Relaxed crystal structures

Hg3HfSe2F6 (P-3m1), relaxed in r2SCAN+D4:
{"group": "P-3m1", "cell": {"a": 7.796, "c": 4.723}, "sites": [["Hg", "3e", 0.5, 0, 0], ["Hf", "1b", 0, 0, 0.5], ["Se", "2d", "1/3", "2/3", 0.2228], ["F", "6i", 0.1229, 0.8771, 0.2631]]}

Hg3SiSe2F6 (P-3m1), relaxed in r2SCAN+D4:
{"group": "P-3m1", "cell": {"a": 7.059, "c": 4.666}, "sites": [["Hg", "3e", 0.5, 0, 0], ["Si", "1b", 0, 0, 0.5], ["Se", "2d", "1/3", "2/3", 0.3046], ["F", "6i", 0.1145, 0.8855, 0.7077]]}

Hg3SiO2F6 (P-3m1), relaxed in r2SCAN+D4:
{"group": "P-3m1", "cell": {"a": 7.034, "c": 4.531}, "sites": [["Hg", "3e", 0.5, 0, 0], ["Si", "1a", 0, 0, 0], ["O", "2d", "1/3", "2/3", 0.0894], ["F", "6i", 0.1137, 0.8863, 0.7841]]}

Hg3AlOF7 (P3m1), relaxed in r2SCAN+D4:
{"group": "P3m1", "cell": {"a": 6.91, "c": 4.384}, "sites": [["Hg", "3d", 0.4933, 0.5067, 0], ["Al", "1a", 0, 0, -0.0599], ["O", "1b", "1/3", "2/3", 0.1963], ["F", "1c", "2/3", "1/3", 0.8103], ["F", "3d", 0.1293, 0.8707, 0.7258], ["F", "3d", 0.8722, 0.1278, 0.1764]]}

Hg3GaOF7 (P3m1), relaxed in r2SCAN+D4:
{"group": "P3m1", "cell": {"a": 6.987, "c": 4.345}, "sites": [["Hg", "3d", 0.4932, 0.5068, 0], ["Ga", "1a", 0, 0, 0.9286], ["O", "1b", "1/3", "2/3", 0.1885], ["F", "1c", "2/3", "1/3", 0.8169], ["F", "3d", 0.1355, 0.8645, 0.7121], ["F", "3d", 0.8673, 0.1327, 0.1768]]}

HgBrF (P-3m1), relaxed in r2SCAN+D4:
{"group": "P-3m1", "cell": {"a": 4.3, "c": 10.461}, "sites": [["Hg", "2d", "1/3", "2/3", 0.1396], ["Br", "2d", "1/3", "2/3", 0.3664], ["F", "2d", "1/3", "2/3", 0.9395]]}

Hg2CdBr2F4 (P-3m1), relaxed in r2SCAN+D4:
{"group": "P-3m1", "cell": {"a": 4.056, "c": 13.512}, "sites": [["Cd", "1a", 0, 0, 0], ["Hg", "2d", "1/3", "2/3", 0.2188], ["Br", "2d", "1/3", "2/3", 0.3956], ["F", "2d", "1/3", "2/3", 0.0543], ["F", "2c", 0, 0, 0.1592]]}

Hg2CdCl2F4 (P-3m1), relaxed in r2SCAN+D4:
{"group": "P-3m1", "cell": {"a": 4.043, "c": 13.138}, "sites": [["Cd", "1a", 0, 0, 0], ["Hg", "2d", "1/3", "2/3", 0.2252], ["Cl", "2d", "1/3", "2/3", 0.397], ["F", "2d", "1/3", "2/3", 0.0567], ["F", "2c", 0, 0, 0.1635]]}

Hg2CdCl2F4 (P-3m1), relaxed in r2SCAN+rVV10:
{"group": "P-3m1", "cell": {"a": 3.88, "c": 11.968}, "sites": [["Cd", "1a", 0, 0, 0], ["Hg", "2d", "1/3", "2/3", 0.2626], ["Cl", "2d", "2/3", "1/3", 0.3809], ["F", "2d", "1/3", "2/3", 0.0623], ["F", "2c", 0, 0, 0.1899]]}

Hg3O(BF4)F3 (P3), relaxed in r2SCAN+rVV10:
{"group": "P3", "cell": {"a": 6.844, "c": 5.543}, "sites": [["Hg", "3d", 0.2879, -0.0108, 0], ["O", "1a", 0, 0, -0.0722], ["F", "3d", 0.5982, 0.0289, 1.0472], ["B", "1b", "1/3", "2/3", 0.5162], ["F", "1b", "1/3", "2/3", 0.7727], ["F", "3d", 0.5486, 0.7185, 0.4408]]}

Hg3ScOF7 (P3m1), relaxed in r2SCAN+D4:
{"group": "P3m1", "cell": {"a": 7.115, "c": 4.083}, "sites": [["Hg", "3d", 0.4925, 0.5075, 0], ["Sc", "1a", 0, 0, 0.7814], ["O", "1b", "1/3", "2/3", 0.1734], ["F", "1c", "2/3", "1/3", 0.8203], ["F", "3d", 0.1542, 0.8458, 0.6297], ["F", "3d", 0.8694, 0.1306, 0.1109]]}

Hg3AlOF7 (Cm), relaxed in r2SCAN+D4:
{"group": "Cm", "cell": {"a": 12.885, "b": 7.201, "c": 4.64, "beta": 129.69}, "sites": [["Hg", "2a", 0.4932, 0, 0], ["Hg", "4b", 0.7599, 0.7401, 0.0144], ["Al", "2a", 0.9987, 0, 1.0121], ["O", "2a", 0.3836, 0, 0.1824], ["F", "2a", 0.6386, 0, 0.9176], ["F", "2a", 0.1021, 0, 0.8817], ["F", "4b", 0.8886, 0.1828, 0.6789], ["F", "2a", 0.8937, 0, 0.1438], ["F", "4b", 0.1044, 0.186, 0.3433]]}

Hg(OH)F (R3m), relaxed in r2SCAN+rVV10:
{"group": "R3m", "cell": {"a": 3.666, "c": 13.85}, "sites": [["Hg", "3a", 0, 0, 0], ["O", "3a", 0, 0, 0.3905], ["H", "3a", 0, 0, 0.4623], ["F", "3a", 0, 0, 0.5755]]}

HgF2·H2O (Cm), relaxed in r2SCAN+rVV10:
{"group": "Cm", "cell": {"a": 6.195, "b": 4.152, "c": 5.658, "beta": 112.44}, "sites": [["Hg", "2a", 0, 0, 0], ["F", "2a", 0.3714, 0, 0.1011], ["F", "2a", 0.6275, 0, 0.7636], ["O", "2a", 0.1065, 0, 0.4482], ["H", "4b", 0.0858, 0.1912, 0.5376]]}

Hg2(OH)F3·H2O (Pm), relaxed in r2SCAN+D4:
{"group": "Pm", "cell": {"a": 6.359, "b": 3.666, "c": 5.521, "beta": 108.77}, "sites": [["Hg", "1a", 0, 0, 0], ["Hg", "1b", 0.5207, 0.5, 0.1163], ["F", "1a", 0.3669, 0, 0.2658], ["F", "1a", 0.5688, 0, 0.8518], ["F", "1b", 0.1512, 0.5, 0.8361], ["O", "1b", 0.899, 0.5, 0.1873], ["H", "1b", 0.9734, 0.5, 0.371], ["O", "1b", 0.6699, 0.5, 0.5742], ["H", "2c", 0.6007, 0.2919, 0.6307]]}
